Relaxed point defects in AgLuO2 (R-3m)

Each is one defect in a periodic cell, named by the atoms that it adds and removes. Nearby atoms may have rearranged, and its site needn't be the most stable one. Unless it was free, the lattice is the bulk crystal's, which may come from another functional.

One O vacancy (Ag16Lu16O31, charge +2), loosely relaxed in r2SCAN:
63
Lattice="6.7992 -3.9255 -6.2334 0 7.851 -6.2334 6.7992 3.9255 6.2334" pbc="T T T"
O 6.792 2.02 -8.363
O 5.159 4.861 -8.371
O 8.436 4.865 -8.365
Ag 7.107 -3.144 -6.285
Ag 6.799 2.024 -6.27
Ag 5.143 4.844 -6.28
Ag 8.46 4.867 -6.269
Ag 3.295 7.814 -6.252
Ag 5.151 -0.998 -6.232
Ag 8.554 -0.839 -6.233
Ag 1.765 4.896 -6.236
Ag 11.816 4.868 -6.24
Ag 10.191 7.797 -6.246
O 5.161 -1.011 -4.171
O 8.431 -0.997 -4.178
O 3.376 1.939 -4.174
O 10.22 1.936 -4.167
O 6.79 1.957 -4.204
O 5.097 4.883 -4.215
O 8.495 4.885 -4.202
O 11.875 4.948 -4.164
O 1.712 4.955 -4.164
O 3.319 7.795 -4.188
O 10.244 7.793 -4.175
O 6.794 7.881 -4.165
Lu 3.412 3.885 -3.162
Lu 10.181 3.882 -3.15
Lu 5.123 6.857 -3.187
Lu 8.458 6.858 -3.169
Lu 5.075 1.001 -3.147
Lu 8.51 1.008 -3.148
Lu 6.794 3.917 -3.116
Lu 6.792 9.812 -3.035
Lu 6.796 -1.789 -2.918
Lu 1.85 6.766 -2.924
Lu 11.739 6.768 -2.941
O 3.404 -0.035 -2.082
O 10.166 -0.038 -2.08
O 5.09 2.931 -2.074
O 8.496 2.933 -2.074
O 1.69 2.961 -2.063
O 11.914 2.954 -2.061
O 6.784 5.887 -2.094
O 5.043 8.791 -2.079
O 8.538 8.801 -2.071
O 6.793 0.089 -2.025
O 3.483 5.828 -2.034
O 10.113 5.832 -2.035
Ag 6.82 0.092 0.027
Ag 5.115 2.945 0
Ag 8.469 2.929 -0.004
Ag 3.484 5.838 0.021
Ag 6.786 5.88 -0.02
Ag 10.11 5.856 0.016
O 5.104 2.925 2.071
O 8.482 2.917 2.064
O 6.789 5.881 2.053
Lu 3.396 1.948 3.065
Lu 10.194 1.943 3.06
Lu 5.109 4.878 3.148
Lu 8.479 4.878 3.105
Lu 6.795 7.847 3.052
O 6.798 3.912 4.216

One O vacancy (Ag16Lu16O31, charge +1, atomic moments summing to 0.5 μB), loosely relaxed in r2SCAN:
63
Lattice="6.7992 -3.9255 -6.2334 0 7.851 -6.2334 6.7992 3.9255 6.2334" pbc="T T T"
O 6.798 2.031 -8.375
O 5.155 4.872 -8.37
O 8.445 4.874 -8.364
Ag 6.795 2.037 -6.28
Ag 5.148 4.861 -6.277
Ag 8.455 4.872 -6.272
Ag 8.427 -1.064 -6.24
Ag 5.178 -1.049 -6.237
Ag 1.716 4.944 -6.238
Ag 11.879 4.93 -6.24
Ag 3.3 7.836 -6.246
Ag 10.246 7.832 -6.245
Ag 6.873 -3.752 -5.991
O 5.121 -0.977 -4.171
O 8.476 -0.979 -4.175
O 3.384 1.957 -4.17
O 6.793 1.964 -4.206
O 10.219 1.957 -4.172
O 1.716 4.924 -4.172
O 5.094 4.9 -4.203
O 8.502 4.904 -4.197
O 11.88 4.924 -4.174
O 3.385 7.832 -4.182
O 10.208 7.831 -4.18
O 6.8 7.88 -4.171
Lu 8.513 1.002 -3.152
Lu 5.123 6.873 -3.159
Lu 5.082 1.001 -3.139
Lu 11.916 0.967 -3.074
Lu 3.408 3.901 -3.133
Lu 6.798 3.926 -3.134
Lu 10.19 3.9 -3.132
Lu 11.797 6.814 -3.052
Lu 8.473 6.874 -3.149
Lu 6.797 9.835 -3.053
Lu 6.8 -1.848 -3.043
Lu 1.8 6.815 -3.05
O 3.407 -0.018 -2.075
O 6.801 0.032 -2.06
O 10.18 -0.017 -2.075
O 5.104 2.945 -2.07
O 8.493 2.941 -2.074
O 1.686 2.958 -2.072
O 11.912 2.961 -2.068
O 3.425 5.879 -2.062
O 6.797 5.888 -2.082
O 10.176 5.879 -2.059
O 5.07 8.82 -2.071
O 8.526 8.825 -2.069
Ag 6.813 0.042 0.006
Ag 8.465 2.947 -0.002
Ag 5.133 2.957 0.002
Ag 3.442 5.898 0.005
Ag 6.794 5.872 -0.01
Ag 10.174 5.893 0.007
O 5.108 2.944 2.071
O 8.486 2.94 2.066
O 6.794 5.884 2.06
Lu 3.4 1.963 3.076
Lu 10.197 1.963 3.073
Lu 8.478 4.893 3.144
Lu 6.799 7.851 3.07
O 6.802 3.932 4.244

One Ag vacancy (Ag15Lu16O32, charge -1), loosely relaxed in r2SCAN:
63
Lattice="6.7992 -3.9255 -6.2334 0 7.851 -6.2334 6.7992 3.9255 6.2334" pbc="T T T"
O 6.799 3.925 -10.375
Lu 5.142 2.966 -9.407
Lu 8.459 2.964 -9.409
Lu 6.8 5.843 -9.41
O 6.801 1.943 -8.295
O 5.085 4.916 -8.298
O 8.516 4.914 -8.301
Ag 5.059 -0.907 -6.237
Ag 6.802 1.934 -6.236
Ag 1.746 4.832 -6.237
Ag 5.079 4.92 -6.239
Ag 8.525 4.921 -6.241
O 5.094 -0.973 -4.177
O 8.509 -0.974 -4.177
O 3.401 1.962 -4.174
O 6.802 1.966 -4.172
O 10.203 1.96 -4.172
O 1.705 4.897 -4.178
O 5.104 4.906 -4.174
O 8.498 4.905 -4.175
O 11.896 4.896 -4.177
O 3.409 7.856 -4.175
O 6.8 7.857 -4.172
O 10.19 7.854 -4.175
Lu 3.402 -1.961 -3.119
Lu 5.098 0.977 -3.119
Lu 8.505 0.976 -3.118
Lu 0.003 3.927 -3.12
Lu 3.396 3.924 -3.12
Lu 6.801 3.926 -3.119
Lu 10.205 3.922 -3.119
Lu 5.1 6.876 -3.12
Lu 8.5 6.874 -3.12
O 3.413 -0.003 -2.059
O 6.801 -0.006 -2.069
O 10.193 -0.003 -2.06
O 5.105 2.945 -2.065
O 8.497 2.944 -2.064
O 1.706 2.954 -2.062
O 11.899 2.953 -2.063
O 3.397 5.891 -2.072
O 6.8 5.884 -2.064
O 10.204 5.89 -2.073
O 5.095 8.826 -2.062
O 8.509 8.825 -2.064
Ag 3.487 0.001 -0.001
Ag 6.8 0 -0.004
Ag 10.116 0.001 -0.001
Ag 5.08 2.931 0
Ag 8.523 2.93 0.001
Ag 1.745 3.02 -0.003
Ag 3.401 5.889 -0.005
Ag 6.802 5.916 0
Ag 10.201 5.889 -0.006
Ag 5.057 8.757 -0.003
O 5.089 2.937 2.059
O 8.517 2.936 2.06
O 6.803 5.907 2.059
Lu 3.403 1.966 3.114
Lu 6.802 2.006 3.166
Lu 5.139 4.886 3.167
Lu 8.469 4.888 3.165
O 6.807 3.928 4.127

One Lu vacancy (Ag16Lu15O32, charge -3), relaxed in r2SCAN:
63
Lattice="6.7992 -3.9255 -6.2334 0 7.851 -6.2334 6.7992 3.9255 6.2334" pbc="T T T"
O 6.801 3.925 -10.42
O 6.799 1.985 -8.336
O 5.119 4.894 -8.338
O 8.481 4.895 -8.334
Ag 6.798 1.856 -6.287
Ag 5.009 4.955 -6.288
Ag 8.588 4.957 -6.286
Ag 5.089 -0.96 -6.234
Ag 3.4 1.963 -6.234
Ag 1.713 4.883 -6.234
Ag 3.423 7.847 -6.234
Ag 10.174 7.849 -6.233
O 6.799 1.678 -4.289
O 4.854 5.048 -4.292
O 8.741 5.046 -4.289
O 5.081 -0.993 -4.169
O 8.518 -0.994 -4.172
O 3.38 1.953 -4.181
O 10.217 1.951 -4.182
O 1.679 4.897 -4.17
O 11.919 4.895 -4.17
O 3.399 7.874 -4.172
O 6.798 7.874 -4.184
O 10.2 7.875 -4.17
Lu 11.879 6.857 -3.151
Lu 6.8 -1.941 -3.15
Lu 1.719 0.99 -3.084
Lu 11.879 0.99 -3.085
Lu 5.14 1.055 -3.114
Lu 8.458 1.054 -3.115
Lu 3.485 3.926 -3.116
Lu 10.113 3.925 -3.117
Lu 5.142 6.795 -3.118
Lu 8.455 6.795 -3.119
Lu 1.721 6.859 -3.149
Lu 6.798 9.79 -3.083
O 3.397 -0.026 -2.063
O 6.8 -0.024 -2.052
O 10.201 -0.026 -2.063
O 1.679 2.953 -2.065
O 11.918 2.953 -2.065
O 3.382 5.899 -2.051
O 10.217 5.898 -2.053
O 5.079 8.842 -2.064
O 8.518 8.843 -2.065
O 4.856 2.805 -1.946
O 8.743 2.802 -1.944
O 6.799 6.169 -1.944
Ag 0.001 -0.001 0
Ag 6.799 0.001 -0.001
Ag 1.71 2.964 -0.001
Ag 3.4 5.888 0
Ag 5.086 8.808 0
Ag 5.011 2.893 0.05
Ag 8.585 2.893 0.052
Ag 6.801 5.991 0.052
O 5.119 2.954 2.099
O 8.477 2.955 2.1
O 6.799 5.863 2.101
Lu 3.4 1.962 3.115
Lu 10.197 1.963 3.115
Lu 6.799 7.85 3.115
O 6.798 3.924 4.187

One Lu vacancy (Ag16Lu15O32, charge -2, atomic moments summing to 0.9 μB), relaxed in r2SCAN:
63
Lattice="6.7992 -3.9255 -6.2334 0 7.851 -6.2334 6.7992 3.9255 6.2334" pbc="T T T"
O 6.801 3.925 -10.422
O 6.799 1.982 -8.327
O 5.119 4.896 -8.331
O 8.481 4.897 -8.328
Ag 6.796 1.833 -6.284
Ag 4.974 4.974 -6.289
Ag 8.62 4.974 -6.286
Ag 3.399 1.963 -6.234
Ag 1.723 4.873 -6.233
Ag 11.876 4.871 -6.233
Ag 3.446 7.847 -6.235
O 6.799 1.674 -4.292
O 4.849 5.05 -4.299
O 8.749 5.05 -4.295
O 5.08 -0.992 -4.173
O 8.518 -0.991 -4.174
O 3.383 1.953 -4.185
O 10.215 1.952 -4.186
O 1.679 4.897 -4.172
O 11.919 4.895 -4.172
O 3.399 7.874 -4.174
O 6.798 7.872 -4.189
O 10.198 7.874 -4.174
Lu 6.8 -1.943 -3.153
Lu 11.88 6.859 -3.152
Lu 1.717 0.991 -3.084
Lu 5.138 1.049 -3.115
Lu 8.461 1.05 -3.115
Lu 11.88 0.99 -3.086
Lu 0.001 3.924 -3.118
Lu 3.477 3.926 -3.116
Lu 10.12 3.923 -3.117
Lu 5.137 6.801 -3.119
Lu 8.459 6.801 -3.119
Lu 1.719 6.859 -3.149
Lu 6.797 9.791 -3.08
O 3.399 -0.025 -2.061
O 10.199 -0.025 -2.061
O 1.679 2.953 -2.062
O 11.919 2.953 -2.063
O 10.215 5.896 -2.05
O 5.078 8.84 -2.06
O 8.519 8.841 -2.062
O 6.8 -0.022 -2.046
O 3.383 5.898 -2.049
O 4.849 2.799 -1.939
O 8.748 2.8 -1.935
O 6.799 6.174 -1.942
Ag 0 0 -0.001
Ag 6.8 0 -0.001
Ag 10.151 0 -0.001
Ag 1.719 2.978 -0.001
Ag 11.876 2.976 -0.002
Ag 3.399 5.889 -0.001
Ag 6.801 6.015 0.048
Ag 4.98 2.875 0.051
Ag 8.622 2.875 0.055
O 5.118 2.952 2.093
O 8.478 2.953 2.096
O 6.799 5.866 2.092
Lu 3.4 1.962 3.115
Lu 10.199 1.962 3.115
O 6.798 3.924 4.188

One interstitial O atom (Ag16Lu16O33, charge -2), loosely relaxed in r2SCAN:
65
Lattice="6.7992 -3.9255 -6.2334 0 7.851 -6.2334 6.7992 3.9255 6.2334" pbc="T T T"
O 6.46 3.733 -10.38
Lu 6.806 0.039 -9.337
Lu 3.439 5.872 -9.337
Lu 5.084 2.936 -9.045
O 8.499 4.904 -8.377
O 6.89 1.962 -8.259
O 5.146 4.985 -8.256
Ag 8.495 4.902 -6.323
Ag 8.499 -0.822 -6.223
Ag 6.945 1.921 -6.185
Ag 10.054 1.922 -6.187
Ag 5.135 5.055 -6.182
Ag 11.864 5.055 -6.184
Ag 6.694 7.745 -6.186
Ag 10.305 7.745 -6.186
Ag 3.539 7.775 -6.223
Ag 13.459 7.776 -6.221
O 5.088 -0.974 -4.219
O 1.7 4.892 -4.219
O 8.5 4.908 -4.241
O 8.501 -0.586 -4.149
O 3.397 1.96 -4.136
O 6.839 1.955 -4.104
O 10.159 1.954 -4.105
O 5.112 4.946 -4.101
O 11.886 4.948 -4.102
O 3.744 7.658 -4.148
O 6.773 7.82 -4.106
O 10.227 7.819 -4.104
Lu 6.919 -2.027 -3.453
Lu 1.702 7.005 -3.455
Lu 6.809 3.929 -3.167
Lu 10.192 3.928 -3.17
Lu 8.5 6.863 -3.168
Lu 5.129 0.956 -3.104
Lu 11.868 0.955 -3.104
Lu 3.392 3.96 -3.104
Lu 6.762 9.799 -3.105
Lu 1.699 0.981 -3.05
Lu 8.499 1.002 -2.814
Lu 5.119 6.861 -2.813
O 3.415 -0.012 -2.07
O 5.11 2.949 -2.084
O 11.891 2.949 -2.084
O 1.699 2.961 -2.069
O 8.5 8.823 -2.084
O 6.755 -0.073 -2.026
O 10.243 -0.074 -2.026
O 8.503 3.062 -1.998
O 6.904 5.83 -2
O 10.098 5.828 -2.004
O 3.316 5.884 -2.028
O 5.058 8.908 -2.026
Ag 5.117 2.951 -0.035
Ag 11.878 2.951 -0.035
Ag 10.1 5.83 0.049
Ag 8.495 8.804 -0.035
Ag 8.499 3.056 0.053
Ag 6.895 5.831 0.052
O 1.703 0.982 1.408
O 5.111 2.951 2.014
O 8.501 2.945 2.101
O 6.8 5.888 2.1
Lu 3.284 1.898 2.785
O 6.784 3.915 4.165

One interstitial O atom (Ag16Lu16O33, charge -1, atomic moments summing to 0.9 μB), relaxed in r2SCAN:
65
Lattice="6.7992 -3.9255 -6.2334 0 7.851 -6.2334 6.7992 3.9255 6.2334" pbc="T T T"
O 6.591 4.044 -10.35
Lu 6.818 0.034 -9.25
Lu 5.095 2.975 -9.209
Lu 6.786 5.91 -9.246
Lu 10.212 5.911 -9.246
O 8.5 4.846 -8.353
O 6.879 2.039 -8.334
O 5.061 4.963 -8.186
Ag 6.913 2.044 -6.267
Ag 10.086 2.043 -6.268
Ag 8.498 4.799 -6.278
Ag 8.495 -0.961 -6.134
Ag 5.063 4.966 -6.133
Ag 11.934 4.967 -6.134
O 1.705 7.139 -5.766
O 5.11 -0.976 -4.152
O 6.825 2.001 -4.19
O 10.173 1.998 -4.191
O 8.498 4.901 -4.198
O 8.498 -0.968 -4.079
O 3.367 2.003 -4.125
O 1.702 4.768 -4.129
O 5.089 4.947 -4.077
O 11.909 4.946 -4.078
O 6.774 7.872 -4.139
O 10.226 7.872 -4.135
O 3.615 7.969 -4.117
Lu 1.703 6.922 -3.548
Lu 5.099 1.011 -3.169
Lu 8.5 6.888 -3.156
Lu 3.398 -1.935 -3.082
Lu 8.499 1.009 -3.092
Lu 6.802 3.948 -3.099
Lu 10.195 3.947 -3.102
Lu 1.7 0.998 -3.02
Lu 3.384 3.958 -3.019
Lu 5.111 6.899 -2.974
O 3.462 0.037 -2.066
O 3.328 5.962 -2.101
O 8.5 8.82 -2.106
O 6.785 0.066 -2.037
O 10.212 0.066 -2.033
O 1.703 2.939 -1.952
O 5.127 2.939 -2.044
O 11.871 2.942 -2.043
O 8.5 2.969 -2.034
O 6.855 5.89 -2.024
O 10.149 5.889 -2.028
O 5.142 8.89 -1.955
Ag 3.683 0.09 0.023
Ag 6.718 0.069 0.031
Ag 10.278 0.069 0.034
Ag 13.321 0.091 0.022
Ag 5.107 2.877 0.02
Ag 11.888 2.876 0.02
Ag 8.497 2.983 0.034
Ag 6.909 5.958 0.046
Ag 10.087 5.955 0.042
Ag 8.499 8.676 -0.01
O 5.085 2.95 2.082
O 8.5 2.987 2.102
O 6.827 5.929 2.113
Lu 6.802 1.99 3.149
Lu 5.097 4.936 3.069
O 6.741 3.96 4.166

One interstitial Ag atom (Ag17Lu16O32, charge +1), loosely relaxed in r2SCAN:
65
Lattice="6.7992 -3.9255 -6.2334 0 7.851 -6.2334 6.7992 3.9255 6.2334" pbc="T T T"
O 6.776 3.91 -10.387
Lu 5.082 2.933 -9.286
Lu 8.501 2.917 -9.281
Lu 6.776 5.902 -9.274
Lu 10.223 5.901 -9.273
O 6.799 1.954 -8.261
O 5.092 4.909 -8.261
O 8.5 4.905 -8.286
Ag 5.113 -0.993 -6.226
Ag 8.502 -0.362 -6.237
Ag 6.79 2.011 -6.2
Ag 10.207 2.011 -6.201
Ag 1.701 4.918 -6.228
Ag 5.13 4.881 -6.2
Ag 8.502 4.905 -6.207
Ag 11.864 4.88 -6.198
Ag 13.113 7.546 -6.232
Ag 3.882 7.55 -6.23
Ag 6.829 7.836 -6.202
Ag 10.168 7.833 -6.199
O 5.121 -0.995 -4.163
O 8.502 -0.95 -4.153
O 1.699 4.93 -4.165
O 3.426 7.837 -4.153
O 3.364 1.941 -4.12
O 6.815 1.973 -4.143
O 10.184 1.971 -4.143
O 5.116 4.916 -4.143
O 8.497 4.905 -4.141
O 11.885 4.914 -4.141
O 6.798 7.834 -4.145
O 10.2 7.834 -4.142
Lu 5.099 0.984 -3.129
Lu 8.5 1 -3.051
Lu 3.403 3.922 -3.13
Lu 6.802 3.927 -3.072
Lu 10.196 3.926 -3.073
Lu 5.119 6.859 -3.052
Lu 8.499 6.865 -3.076
Lu 1.702 0.98 -2.978
O 5.089 2.936 -2.054
O 11.911 2.936 -2.055
O 8.5 8.844 -2.057
O 3.456 -0.033 -2.025
O 6.793 0.005 -2.029
O 10.207 0.005 -2.026
O 1.704 3.003 -2.028
O 8.5 2.951 -2.012
O 3.402 5.88 -2.027
O 6.809 5.883 -2.013
O 10.191 5.882 -2.014
O 5.109 8.835 -2.026
Ag 5.086 2.931 0.008
Ag 10.148 5.857 0.049
Ag 8.497 2.999 0.05
Ag 6.846 5.858 0.051
Ag 1.697 1.017 0.632
O 5.076 2.93 2.071
O 8.5 2.985 2.114
O 6.837 5.866 2.115
Lu 6.803 1.961 3.102
Lu 10.196 1.962 3.103
Lu 5.102 4.908 3.105
Lu 6.799 7.846 3.105
O 6.749 3.891 4.206

One interstitial Lu atom (Ag16Lu17O32, charge +3), loosely relaxed in r2SCAN:
65
Lattice="6.7992 -3.9255 -6.2334 0 7.851 -6.2334 6.7992 3.9255 6.2334" pbc="T T T"
O 7.018 4.052 -10.595
Lu 6.8 -0.025 -9.322
Lu 3.379 5.899 -9.324
Lu 8.5 2.903 -9.186
Lu 6.764 5.907 -9.185
Lu 10.236 5.907 -9.183
O 6.745 2 -8.302
O 5.104 4.839 -8.302
O 8.499 4.906 -8.239
Ag 8.501 -0.039 -6.311
Ag 4.218 7.376 -6.316
Ag 12.785 7.384 -6.315
Ag 5.099 -0.985 -6.181
Ag 3.463 2 -6.246
Ag 6.667 2.071 -6.235
Ag 5.118 4.734 -6.235
Ag 1.703 4.905 -6.18
Ag 8.501 4.911 -6.169
O 8.501 -1.232 -4.36
O 3.188 7.976 -4.358
O 3.416 1.972 -4.178
O 6.769 1.973 -4.186
O 10.228 1.972 -4.187
O 5.09 4.874 -4.186
O 11.908 4.874 -4.185
O 6.821 7.875 -4.188
O 10.176 7.876 -4.186
O 5.124 -0.997 -4.109
O 1.699 4.935 -4.107
O 8.498 4.907 -4.115
Lu 8.498 1.015 -3.191
Lu 5.13 6.852 -3.195
Lu 11.87 6.853 -3.197
Lu 5.079 0.993 -3.096
Lu 11.917 0.992 -3.097
Lu 3.4 3.9 -3.092
Lu 6.795 3.924 -3.072
Lu 10.202 3.923 -3.073
Lu 8.498 6.874 -3.075
Lu 6.819 9.823 -3.094
O 6.856 0.027 -2.069
O 10.14 0.028 -2.068
O 8.498 2.882 -2.079
O 3.454 5.924 -2.07
O 6.747 5.917 -2.08
O 10.251 5.918 -2.083
O 5.096 8.764 -2.067
O 3.343 0.033 -1.995
O 1.701 2.878 -1.992
O 5.096 2.938 -2.016
O 11.903 2.938 -2.014
O 8.499 8.838 -2.014
Ag 6.956 0.067 -0.003
Ag 10.044 0.073 -0.001
Ag 8.503 2.875 -0.009
Ag 6.74 5.928 -0.01
Ag 3.534 5.994 -0.003
Ag 5.087 8.661 -0.001
Ag 5.106 2.941 0.05
Lu 1.706 0.98 0.577
O 5.072 2.927 2.122
O 8.5 2.923 2.057
O 6.782 5.9 2.058
Lu 8.498 4.906 3.032
O 6.853 3.955 4.234

One interstitial Lu atom (Ag16Lu17O32, charge +2, atomic moments summing to 0.7 μB), loosely relaxed in r2SCAN:
65
Lattice="6.7992 -3.9255 -6.2334 0 7.851 -6.2334 6.7992 3.9255 6.2334" pbc="T T T"
O 7.032 4.06 -10.56
Lu 6.797 -0.024 -9.318
Lu 3.377 5.9 -9.31
Lu 8.501 2.908 -9.167
Lu 6.768 5.906 -9.169
Lu 10.232 5.905 -9.166
O 6.723 2.007 -8.317
O 5.103 4.815 -8.325
O 8.498 4.908 -8.203
Ag 8.498 -0.02 -6.327
Ag 3.482 2.012 -6.254
Ag 4.254 7.381 -6.329
Ag 12.75 7.384 -6.328
Ag 5.126 -1.008 -6.166
Ag 6.657 2.079 -6.242
Ag 5.113 4.727 -6.247
Ag 1.705 4.939 -6.162
Ag 8.5 4.913 -6.14
O 8.502 -1.226 -4.34
O 3.173 7.985 -4.324
O 3.428 1.978 -4.188
O 6.752 1.982 -4.185
O 10.243 1.982 -4.187
O 5.097 4.844 -4.185
O 11.9 4.846 -4.186
O 6.855 7.883 -4.181
O 10.143 7.882 -4.181
O 5.126 -0.998 -4.089
O 1.701 4.938 -4.086
O 8.498 4.906 -4.091
Lu 5.124 6.854 -3.267
Lu 11.876 6.856 -3.267
Lu 8.498 1.004 -3.241
Lu 5.077 0.992 -3.079
Lu 11.919 0.992 -3.081
Lu 3.404 3.9 -3.085
Lu 6.793 3.92 -3.057
Lu 10.204 3.92 -3.059
Lu 6.823 9.824 -3.078
Lu 8.499 6.876 -3.049
O 6.875 0.04 -2.081
O 10.122 0.041 -2.079
O 8.499 2.866 -2.086
O 3.476 5.93 -2.084
O 6.728 5.924 -2.089
O 10.27 5.923 -2.091
O 5.098 8.739 -2.09
O 3.326 0.041 -2.021
O 1.7 2.869 -2.017
O 5.093 2.936 -2.002
O 11.907 2.937 -2.004
O 8.5 8.84 -1.999
Ag 6.975 0.073 -0.005
Ag 10.026 0.073 -0.005
Ag 8.501 2.85 -0.018
Ag 6.719 5.938 -0.019
Ag 3.543 6.001 -0.01
Ag 5.089 8.654 -0.013
Ag 5.079 2.914 0.068
Lu 1.706 0.978 0.604
O 8.499 2.912 2.046
O 6.769 5.905 2.046
O 5.072 2.926 2.145
Lu 8.498 4.904 3.012
O 6.869 3.965 4.211

O in place of one Ag atom (Ag15Lu16O33, charge +1, atomic moments summing to 1.8 μB), loosely relaxed in r2SCAN:
64
Lattice="6.7992 -3.9255 -6.2334 0 7.851 -6.2334 6.7992 3.9255 6.2334" pbc="T T T"
O 7.339 4.291 -11.857
O 6.898 4.001 -10.584
O 6.776 2.023 -8.358
O 5.129 4.856 -8.348
O 8.468 4.884 -8.315
Ag 6.749 2.003 -6.275
Ag 5.096 4.842 -6.268
Ag 8.446 -1.058 -6.233
Ag 5.075 -0.917 -6.23
Ag 3.406 1.971 -6.242
Ag 1.771 4.851 -6.233
Ag 8.492 4.896 -6.245
O 5.119 -0.983 -4.161
O 8.458 -1.002 -4.18
O 3.379 1.955 -4.181
O 6.78 1.97 -4.207
O 10.215 1.958 -4.184
O 1.712 4.917 -4.166
O 5.089 4.887 -4.201
O 8.493 4.903 -4.183
O 11.885 4.904 -4.198
O 3.369 7.832 -4.192
O 10.188 7.84 -4.199
O 6.801 7.872 -4.18
Lu 8.502 0.995 -3.176
Lu 5.118 6.866 -3.173
Lu 5.076 0.995 -3.147
Lu 3.399 3.895 -3.13
Lu 6.793 3.923 -3.119
Lu 10.193 3.905 -3.132
Lu 11.819 6.825 -3.129
Lu 8.475 6.874 -3.137
Lu 6.788 -1.871 -3.012
Lu 11.931 0.957 -3.044
Lu 1.771 6.819 -3.039
Lu 6.793 9.856 -3.042
O 3.399 -0.015 -2.057
O 10.152 -0.012 -2.083
O 6.794 0.051 -2.051
O 1.685 2.945 -2.052
O 5.097 2.938 -2.064
O 8.494 2.931 -2.079
O 11.896 2.972 -2.06
O 3.432 5.87 -2.055
O 6.788 5.889 -2.078
O 10.203 5.894 -2.081
O 5.062 8.8 -2.083
O 8.524 8.816 -2.061
Ag 3.327 -0.003 -0.009
Ag 10.093 -0.002 -0.026
Ag 6.797 0.064 0.006
Ag 5.087 2.929 0.003
Ag 8.502 2.899 -0.012
Ag 3.46 5.878 0.003
Ag 6.774 5.918 -0.011
Ag 5.036 8.737 -0.025
O 8.509 2.919 2.047
O 6.783 5.914 2.05
O 5.079 2.933 2.062
Lu 3.396 1.965 3.09
Lu 10.197 1.957 3.081
Lu 8.446 4.878 3.141
Lu 6.792 7.852 3.093
O 6.802 3.927 4.13

O in place of one Ag atom (Ag15Lu16O33, charge -1), loosely relaxed in r2SCAN:
64
Lattice="6.7992 -3.9255 -6.2334 0 7.851 -6.2334 6.7992 3.9255 6.2334" pbc="T T T"
O 6.8 3.929 -10.327
Lu 5.134 2.961 -9.413
Lu 8.462 2.961 -9.401
Lu 6.799 5.843 -9.392
Lu 6.8 -0.007 -9.337
O 6.796 1.932 -8.288
O 5.07 4.917 -8.303
O 8.517 4.914 -8.292
Ag 5.064 -0.903 -6.229
Ag 6.792 1.921 -6.227
Ag 3.426 1.974 -6.245
Ag 11.819 4.833 -6.233
Ag 1.745 4.871 -6.223
Ag 5.062 4.9 -6.246
Ag 8.539 4.915 -6.234
Ag 10.158 7.819 -6.249
O 5.098 -0.96 -4.168
O 8.501 -0.974 -4.179
O 3.44 1.971 -4.177
O 6.793 1.959 -4.16
O 10.186 1.967 -4.172
O 1.701 4.886 -4.159
O 5.106 4.871 -4.184
O 8.49 4.894 -4.169
O 11.897 4.884 -4.167
O 3.388 7.845 -4.205
O 10.191 7.842 -4.191
O 6.799 7.886 -4.133
Lu 1.739 1 -3.181
Lu 5.092 6.859 -3.164
Lu 5.114 0.972 -3.076
Lu 8.487 0.97 -3.108
Lu 11.864 0.992 -3.107
Lu 3.405 3.934 -3.098
Lu 6.799 3.919 -3.105
Lu 10.195 3.935 -3.108
Lu 8.498 6.872 -3.124
Lu 3.401 9.797 -3.119
Lu 6.784 9.832 -2.918
O 3.389 -0.001 -2.085
O 10.179 -0.003 -2.078
O 1.718 2.939 -2.075
O 11.883 2.952 -2.058
O 3.401 5.885 -2.073
O 6.792 5.88 -2.07
O 10.201 5.888 -2.071
O 5.014 8.725 -2.067
O 8.557 8.791 -2.057
O 6.806 -0.007 -2.038
O 5.107 2.943 -2.028
O 8.495 2.938 -2.046
O 6.48 10.901 -1.047
Ag 3.432 -0.012 -0.026
Ag 6.811 0.04 0.032
Ag 5.13 2.93 0.047
Ag 8.474 2.914 0.026
Ag 1.737 2.996 -0.009
Ag 3.396 5.896 -0.009
Ag 6.784 5.888 -0.003
O 5.129 2.943 2.123
O 8.462 2.933 2.094
O 6.785 5.876 2.068
Lu 10.192 1.954 3.091
O 6.855 4.132 4.214

O in place of one Ag atom (Ag15Lu16O33, charge -3), relaxed in r2SCAN:
64
Lattice="6.7992 -3.9255 -6.2334 0 7.851 -6.2334 6.7992 3.9255 6.2334" pbc="T T T"
O 6.801 3.703 -10.362
Lu 5.142 2.936 -9.318
Lu 8.46 2.936 -9.321
Lu 3.395 5.868 -9.224
Lu 10.206 5.868 -9.217
O 5.103 4.883 -8.331
O 8.489 4.887 -8.334
O 6.803 1.873 -8.233
Ag 5.18 4.93 -6.288
Ag 8.407 4.923 -6.29
Ag 6.792 7.688 -6.319
Ag 6.81 1.834 -6.18
O 6.806 -1.851 -5.866
O 3.406 1.907 -4.173
O 10.19 1.911 -4.175
O 1.692 4.888 -4.184
O 5.134 4.888 -4.219
O 8.465 4.886 -4.219
O 11.905 4.887 -4.181
O 6.799 7.788 -4.239
O 4.856 -0.914 -4.127
O 8.745 -0.912 -4.12
O 6.801 1.917 -4.122
O 3.408 7.846 -4.104
O 10.196 7.843 -4.108
Lu 6.802 -2.014 -3.828
Lu 3.401 3.889 -3.188
Lu 10.197 3.89 -3.185
Lu 5.088 0.927 -3.053
Lu 6.798 3.884 -3.126
Lu 5.105 6.839 -3.136
Lu 8.496 6.839 -3.141
Lu 8.511 0.927 -3.046
O 1.753 2.949 -2.152
O 11.848 2.945 -2.154
O 6.799 -0.096 -2.148
O 5.099 2.95 -2.073
O 8.499 2.952 -2.071
O 3.441 5.831 -2.083
O 6.801 5.849 -2.07
O 10.158 5.831 -2.083
O 8.434 8.764 -2.055
O 3.365 0.009 -1.962
O 10.24 0.01 -1.964
O 5.171 8.765 -2.05
Ag 1.962 3.039 -0.038
Ag 4.957 2.952 0.005
Ag 8.641 2.965 0.008
Ag 11.645 3.033 -0.042
Ag 3.396 5.739 -0.009
Ag 10.186 5.732 -0.008
Ag 6.807 5.889 -0.004
Ag 5.159 8.753 0.004
Ag 8.439 8.751 0.001
Ag 3.421 0.063 0.082
Ag 10.188 0.064 0.079
O 5.063 2.902 2.073
O 8.537 2.908 2.076
O 6.801 5.872 2.052
Lu 6.801 1.965 3.066
Lu 6.8 7.81 3.142
Lu 5.139 4.862 3.186
Lu 8.458 4.863 3.202
O 6.795 3.838 4.068
